Relaxed structures: Rb2TeS2

In Rb2TeS2, every Rb atom was replaced by K or Cs. Each began in the structure of Rb2TeS2, and the atoms and the lattice relaxed within its symmetry.

Rb2TeS2 (Cmc21), relaxed in HSE06 (our DFT code):
{"group": "Cmc2_1", "cell": {"a": 7.773, "b": 10.861, "c": 7.958}, "sites": [["Rb", "4a", 0, 0.07, 0.9996], ["Rb", "4a", 0, 0.3931, 0.1938], ["S", "8b", 0.2368, 0.34, 0.8264], ["Te", "4a", 0, 0.2825, 0.6484]]}

Rb2TeS2 (Cmc21), relaxed in HISS (our DFT code):
{"group": "Cmc2_1", "cell": {"a": 7.735, "b": 10.78, "c": 7.909}, "sites": [["Rb", "4a", 0, 0.0693, 0], ["Rb", "4a", 0, 0.3928, 0.8059], ["S", "8b", 0.2357, 0.3397, 0.1738], ["Te", "4a", 0, 0.2823, 0.3519]]}

K2TeS2 (Cmc21), relaxed in PBEsol (our DFT code):
{"group": "Cmc2_1", "cell": {"a": 7.388, "b": 10.256, "c": 7.366}, "sites": [["K", "4a", 0, 0.0757, 0.0036], ["K", "4a", 0, 0.399, 0.1887], ["S", "8b", 0.248, 0.3392, 0.8365], ["Te", "4a", 0, 0.2737, 0.6293]]}

K2TeS2 (Cmc21), relaxed in r2SCAN (our DFT code):
{"group": "Cmc2_1", "cell": {"a": 7.57, "b": 10.317, "c": 7.595}, "sites": [["K", "4a", 0, 0.0723, 0.0015], ["K", "4a", 0, 0.3925, 0.1921], ["S", "8b", 0.2429, 0.3452, 0.8306], ["Te", "4a", 0, 0.2803, 0.6398]]}

K2TeS2 (Cmc21), relaxed in HISS (our DFT code):
{"group": "Cmc2_1", "cell": {"a": 7.59, "b": 10.352, "c": 7.623}, "sites": [["K", "4a", 0, 0.0702, 0.0025], ["K", "4a", 0, 0.3914, 0.1931], ["S", "8b", 0.2394, 0.3441, 0.8281], ["Te", "4a", 0, 0.2818, 0.6427]]}

K2TeS2 (Cmc21), relaxed in LDA (CP2K):
{"group": "Cmc2_1", "cell": {"a": 7.316, "b": 10.015, "c": 7.223}, "sites": [["K", "4a", 0, 0.0784, 0.9951], ["K", "4a", 0, 0.4, 0.8122], ["S", "8b", 0.2495, 0.157, 0.6604], ["Te", "4a", 0, 0.2698, 0.3774]]}

Cs2TeS2 (Cmc21), relaxed in HSE06 (our DFT code):
{"group": "Cmc2_1", "cell": {"a": 7.982, "b": 11.413, "c": 8.346}, "sites": [["Cs", "4a", 0, 0.0692, 0.9969], ["Cs", "4a", 0, 0.3946, 0.1951], ["S", "8b", 0.2316, 0.3368, 0.8234], ["Te", "4a", 0, 0.2835, 0.6558]]}

Cs2TeS2 (Cmc21), relaxed in HISS (our DFT code):
{"group": "Cmc2_1", "cell": {"a": 7.912, "b": 11.332, "c": 8.258}, "sites": [["Cs", "4a", 0, 0.0682, 0.0024], ["Cs", "4a", 0, 0.3947, 0.8051], ["S", "8b", 0.2312, 0.3358, 0.1762], ["Te", "4a", 0, 0.2828, 0.3455]]}

K2TeS2 (Cmc21), held on the lattice of Rb2TeS2, relaxed in HSE06 (our DFT code):
{"group": "Cmc2_1", "cell": {"a": 7.772, "b": 10.863, "c": 7.949}, "sites": [["K", "4a", 0, 0.0712, 0.0027], ["K", "4a", 0, 0.3904, 0.1945], ["S", "8b", 0.2396, 0.3452, 0.8239], ["Te", "4a", 0, 0.2856, 0.6495]]}

K2TeS2 (Cmc21), held on the lattice of Rb2TeS2, relaxed in PBEsol (our DFT code):
{"group": "Cmc2_1", "cell": {"a": 7.504, "b": 10.729, "c": 7.629}, "sites": [["K", "4a", 0, 0.0755, 0.0034], ["K", "4a", 0, 0.3954, 0.1876], ["S", "8b", 0.2478, 0.3381, 0.8326], ["Te", "4a", 0, 0.2794, 0.6383]]}

K2TeS2 (Cmc21), held on the lattice of Rb2TeS2, relaxed in r2SCAN (our DFT code):
{"group": "Cmc2_1", "cell": {"a": 7.72, "b": 10.799, "c": 7.909}, "sites": [["K", "4a", 0, 0.0714, 0.0008], ["K", "4a", 0, 0.3904, 0.1934], ["S", "8b", 0.2422, 0.3459, 0.8261], ["Te", "4a", 0, 0.2852, 0.6482]]}

K2TeS2 (Cmc21), held on the lattice of Rb2TeS2, relaxed in HISS (our DFT code):
{"group": "Cmc2_1", "cell": {"a": 7.736, "b": 10.779, "c": 7.909}, "sites": [["K", "4a", 0, 0.07, 0.9967], ["K", "4a", 0, 0.3898, 0.8053], ["S", "8b", 0.2383, 0.3445, 0.1762], ["Te", "4a", 0, 0.2852, 0.351]]}

K2TeS2 (Cmc21), held on the lattice of Rb2TeS2, relaxed in LDA (CP2K):
{"group": "Cmc2_1", "cell": {"a": 7.408, "b": 10.545, "c": 7.484}, "sites": [["K", "4a", 0, 0.076, 0.004], ["K", "4a", 0, 0.3959, 0.1859], ["S", "8b", 0.248, 0.1595, 0.3355], ["Te", "4a", 0, 0.2775, 0.6335]]}
